Relaxed structures: Fm-3m Ag(110) on P21/c As2Se3(010)

9 cells of Ag(110) on 2 of As2Se3(010), with [1-1-4] along [100]; the film is strained by −0.3% and −1.3% in the plane and +0.8% along its normal. The learned potential PET-MAD placed the film on the substrate, for up to three pairs of terminations. DFT then relaxed up to 6 Å on each side of the interface, with the rest of the substrate held and the rest of the film rigid, and the same atoms of each slab alone.

The interface (Ag72As40Se60), relaxed in r2SCAN+rVV10:
172
Lattice="8.6126 0 0 -0.1093 12.1222 0 0 0 48" pbc="T T F"
Se 2.314 10.37 6.508
Se 6.62 10.37 6.508
Se 2.379 4.961 6.664
Se 6.686 4.961 6.664
As 3.853 12.05 7.357
As 8.16 12.05 7.357
As 3.94 3.297 7.5
As 8.246 3.297 7.5
Se 0.331 7.639 7.557
Se 4.638 7.639 7.557
Se 2.532 1.573 8.497
Se 6.838 1.573 8.497
As 1.745 9.346 8.591
As 6.052 9.346 8.591
As 1.745 6.024 8.71
As 6.051 6.024 8.71
Se 0.171 11.004 9.415
Se 4.478 11.004 9.415
Se 0.216 4.325 9.592
Se 4.523 4.325 9.592
Se 4.123 7.921 11.492
Se 8.43 7.921 11.492
Se 4.177 1.185 11.777
Se 8.484 1.185 11.777
As 2.615 6.195 12.34
As 6.922 6.195 12.34
As 2.608 2.859 12.558
As 6.914 2.859 12.558
Se 1.806 10.65 12.604
Se 6.112 10.65 12.604
Se 4.013 4.589 13.565
Se 8.32 4.589 13.565
As 0.4 8.92 13.611
As 4.707 8.92 13.611
As 0.517 0.134 13.829
As 4.823 0.134 13.829
Se 1.97 7.246 14.392
Se 6.276 7.246 14.392
Se 2.025 1.86 14.677
Se 6.331 1.86 14.677
Se 2.172 10.262 16.483
Se 6.478 10.262 16.483
Se 2.227 4.877 16.768
Se 6.534 4.877 16.768
As 3.68 11.988 17.331
As 7.987 11.988 17.331
As 3.797 3.203 17.549
As 8.103 3.203 17.549
Se 0.184 7.533 17.595
Se 4.49 7.533 17.595
Se 2.392 1.472 18.556
Se 6.698 1.472 18.556
As 1.589 9.264 18.602
As 5.895 9.264 18.602
As 1.582 5.927 18.82
As 5.888 5.927 18.82
Se 0.02 10.938 19.383
Se 4.326 10.938 19.383
Se 0.074 4.201 19.668
Se 4.38 4.201 19.668
Se 4.123 7.921 21.474
Se 8.43 7.921 21.474
Se 4.177 1.185 21.759
Se 8.484 1.185 21.759
As 2.615 6.195 22.322
As 6.922 6.195 22.322
As 2.608 2.859 22.54
As 6.914 2.859 22.54
Se 1.806 10.65 22.586
Se 6.112 10.65 22.586
Se 4.013 4.589 23.547
Se 8.32 4.589 23.547
As 0.4 8.92 23.593
As 4.707 8.92 23.593
As 0.517 0.134 23.811
As 4.823 0.134 23.811
Se 1.97 7.246 24.374
Se 6.276 7.246 24.374
Se 2.025 1.86 24.659
Se 6.331 1.86 24.659
Se 6.528 10.211 26.521
Se 2.286 10.078 26.605
Se 2.436 4.943 26.839
Se 6.777 4.947 26.87
As 3.806 11.837 27.074
As 8.015 11.872 27.07
As 3.933 3.127 27.349
As 8.254 3.131 27.411
Se 4.624 7.467 28.025
Se 2.515 1.393 28.319
Se 6.811 1.44 28.425
Se 0.262 7.502 28.411
As 6.082 5.783 29.037
As 1.8 9.354 29.032
As 1.896 5.797 29.072
As 5.948 9.22 29.12
Se 4.341 10.99 29.393
Se 0.183 11.115 29.423
Se 4.643 3.845 29.639
Se 0.467 3.869 29.674
Ag 1.792 0.521 31.402
Ag 6.566 1.923 31.374
Ag 8.404 7.308 31.372
Ag 2.636 3.222 31.492
Ag 7.4 4.651 31.536
Ag 3.584 5.973 31.452
Ag 4.618 8.649 31.475
Ag 0.756 9.921 31.705
Ag 5.566 11.397 31.656
Ag 4.136 1.264 32.877
Ag 0.306 2.573 32.891
Ag 5.068 3.935 32.892
Ag 1.227 5.299 32.882
Ag 6.005 6.636 32.855
Ag 2.225 7.945 32.88
Ag 6.954 9.302 32.914
Ag 3.144 10.668 32.927
Ag 7.918 12.036 32.919
Ag 1.787 0.572 34.326
Ag 6.534 1.924 34.3
Ag 8.409 7.306 34.31
Ag 2.69 3.277 34.353
Ag 7.468 4.611 34.367
Ag 3.64 5.954 34.354
Ag 4.574 8.639 34.373
Ag 0.74 9.991 34.442
Ag 5.519 11.352 34.417
Ag 4.163 1.258 35.814
Ag 0.317 2.595 35.81
Ag 5.092 3.938 35.815
Ag 1.248 5.29 35.808
Ag 6.037 6.632 35.81
Ag 2.189 7.967 35.82
Ag 6.96 9.316 35.827
Ag 3.13 10.675 35.83
Ag 7.902 12.035 35.827
Ag 1.78 0.575 37.276
Ag 6.553 1.922 37.276
Ag 2.713 3.269 37.276
Ag 7.486 4.616 37.276
Ag 3.646 5.963 37.276
Ag 8.418 7.309 37.276
Ag 4.578 8.656 37.276
Ag 0.738 10.003 37.276
Ag 5.511 11.35 37.276
Ag 4.166 1.252 38.711
Ag 0.327 2.599 38.711
Ag 5.099 3.946 38.711
Ag 1.259 5.293 38.711
Ag 6.032 6.64 38.711
Ag 2.192 7.987 38.711
Ag 6.964 9.334 38.711
Ag 3.124 10.681 38.711
Ag 7.897 12.027 38.711
Ag 1.778 0.577 40.214
Ag 6.551 1.924 40.214
Ag 2.711 3.271 40.214
Ag 7.483 4.617 40.214
Ag 3.643 5.964 40.214
Ag 8.416 7.311 40.214
Ag 4.576 8.658 40.214
Ag 0.736 10.005 40.214
Ag 5.509 11.352 40.214
Ag 4.162 1.25 41.557
Ag 0.323 2.597 41.557
Ag 5.095 3.944 41.557
Ag 1.255 5.291 41.557
Ag 6.028 6.638 41.557
Ag 2.188 7.985 41.557
Ag 6.961 9.332 41.557
Ag 3.12 10.678 41.557
Ag 7.893 12.025 41.557

The strained slab of Fm-3m Ag(110) alone (Ag72), relaxed in r2SCAN+rVV10:
72
Lattice="8.6126 0 0 -0.1093 12.1222 0 0 0 23.04" pbc="T T F"
Ag 1.848 0.636 6.512
Ag 6.619 1.983 6.512
Ag 2.782 3.329 6.511
Ag 7.553 4.677 6.512
Ag 3.715 6.023 6.511
Ag 8.488 7.369 6.511
Ag 4.644 8.719 6.51
Ag 0.809 10.063 6.51
Ag 5.577 11.413 6.511
Ag 7.035 9.39 7.848
Ag 4.235 1.31 7.858
Ag 0.396 2.655 7.855
Ag 5.169 4.004 7.856
Ag 1.329 5.349 7.854
Ag 6.102 6.698 7.854
Ag 2.261 8.043 7.854
Ag 3.193 10.738 7.856
Ag 7.968 12.084 7.856
Ag 1.851 0.635 9.361
Ag 6.624 1.982 9.36
Ag 2.783 3.329 9.362
Ag 7.558 4.676 9.359
Ag 3.716 6.024 9.361
Ag 8.488 7.371 9.36
Ag 4.65 8.716 9.36
Ag 0.809 10.062 9.359
Ag 5.583 11.409 9.36
Ag 4.239 1.306 10.795
Ag 0.397 2.654 10.794
Ag 5.171 4.001 10.792
Ag 1.33 5.348 10.793
Ag 6.103 6.693 10.792
Ag 2.262 8.041 10.794
Ag 7.036 9.388 10.792
Ag 3.196 10.735 10.792
Ag 7.969 12.082 10.792
Ag 1.851 0.63 12.25
Ag 6.623 1.977 12.25
Ag 2.783 3.324 12.25
Ag 7.556 4.671 12.25
Ag 3.716 6.018 12.25
Ag 8.489 7.365 12.25
Ag 4.649 8.712 12.25
Ag 0.809 10.059 12.25
Ag 5.581 11.406 12.25
Ag 4.237 1.308 13.685
Ag 0.397 2.655 13.685
Ag 5.17 4.002 13.685
Ag 1.33 5.348 13.685
Ag 6.102 6.695 13.685
Ag 2.262 8.042 13.685
Ag 7.035 9.389 13.685
Ag 3.195 10.736 13.685
Ag 7.968 12.083 13.685
Ag 1.849 0.632 15.188
Ag 6.621 1.979 15.188
Ag 2.781 3.326 15.188
Ag 7.554 4.673 15.188
Ag 3.714 6.02 15.188
Ag 8.486 7.367 15.188
Ag 4.647 8.714 15.188
Ag 0.807 10.061 15.188
Ag 5.579 11.408 15.188
Ag 4.233 1.306 16.53
Ag 0.393 2.653 16.53
Ag 5.166 4 16.53
Ag 1.326 5.346 16.53
Ag 6.098 6.693 16.53
Ag 2.258 8.04 16.53
Ag 7.031 9.387 16.53
Ag 3.191 10.734 16.53
Ag 7.964 12.081 16.53
